Relaxed structures: P-3m1 PtTe2(0001) on P63/mmc MoSe2(0001)

9 cells of PtTe2(0001) on 13 of MoSe2(0001), with [1-210] along [7-5-20]; the film is strained by −1.6% and −1.6% in the plane and +2.8% along its normal. The learned potential PET-MAD placed the film on the substrate, for up to three pairs of terminations. DFT then relaxed up to 6 Å on each side of the interface, with the rest of the substrate held and the rest of the film rigid, and the same atoms of each slab alone.

The strained slab of P-3m1 PtTe2(0001) alone (27 Pt and 54 Te atoms), relaxed in r2SCAN+rVV10:
81
Lattice="-3.31 11.466 0 -8.2749 -8.5995 0 0 0 26.88" pbc="T T F"
Te -6.019 -5.937 6.527
Te -3.261 -3.071 6.528
Te -7.123 -2.115 6.528
Te -0.503 -0.204 6.527
Te -4.364 0.752 6.528
Te -8.226 1.707 6.528
Te -1.606 3.618 6.528
Te -5.468 4.574 6.527
Te -2.71 7.44 6.527
Pt -8.226 -6.573 7.947
Pt -5.468 -3.707 7.947
Pt -9.33 -2.751 7.947
Pt -2.709 -0.84 7.947
Pt -6.571 0.115 7.947
Pt -10.433 1.071 7.947
Pt -3.813 2.982 7.947
Pt -7.674 3.937 7.947
Pt -4.915 6.804 7.947
Te -7.674 -4.342 9.317
Te -4.915 -1.476 9.317
Te -8.777 -0.52 9.317
Te -2.157 1.391 9.317
Te -6.019 2.346 9.317
Te -9.88 3.301 9.317
Te -3.26 5.212 9.318
Te -7.122 6.168 9.317
Te -4.364 9.034 9.317
Te -6.019 -5.944 12.043
Te -3.261 -3.078 12.043
Te -7.122 -2.122 12.043
Te -0.502 -0.211 12.043
Te -4.364 0.744 12.043
Te -8.226 1.7 12.043
Te -1.606 3.611 12.043
Te -5.467 4.566 12.043
Te -2.709 7.433 12.043
Pt -8.226 -6.581 13.443
Pt -5.467 -3.715 13.443
Pt -9.329 -2.759 13.443
Pt -2.709 -0.848 13.443
Pt -6.571 0.107 13.443
Pt -10.432 1.063 13.443
Pt -3.812 2.974 13.443
Pt -7.674 3.929 13.443
Pt -4.916 6.796 13.443
Te -7.674 -4.352 14.844
Te -4.916 -1.485 14.844
Te -8.777 -0.53 14.844
Te -2.157 1.381 14.844
Te -6.019 2.337 14.844
Te -9.881 3.292 14.844
Te -3.261 5.203 14.844
Te -7.122 6.159 14.844
Te -4.364 9.025 14.844
Te -6.02 -5.949 17.556
Te -3.262 -3.083 17.556
Te -7.123 -2.127 17.556
Te -0.503 -0.216 17.556
Te -4.365 0.739 17.556
Te -8.227 1.695 17.556
Te -1.607 3.606 17.556
Te -5.468 4.561 17.556
Te -2.71 7.428 17.556
Pt -8.226 -6.586 18.947
Pt -5.467 -3.719 18.947
Pt -9.329 -2.764 18.947
Pt -2.709 -0.853 18.947
Pt -6.571 0.103 18.947
Pt -10.432 1.058 18.947
Pt -3.812 2.969 18.947
Pt -7.674 3.925 18.947
Pt -4.916 6.791 18.947
Te -7.674 -4.357 20.365
Te -4.915 -1.49 20.365
Te -8.777 -0.535 20.365
Te -2.157 1.377 20.365
Te -6.019 2.332 20.365
Te -9.88 3.288 20.365
Te -3.26 5.199 20.365
Te -7.122 6.154 20.365
Te -4.364 9.021 20.365
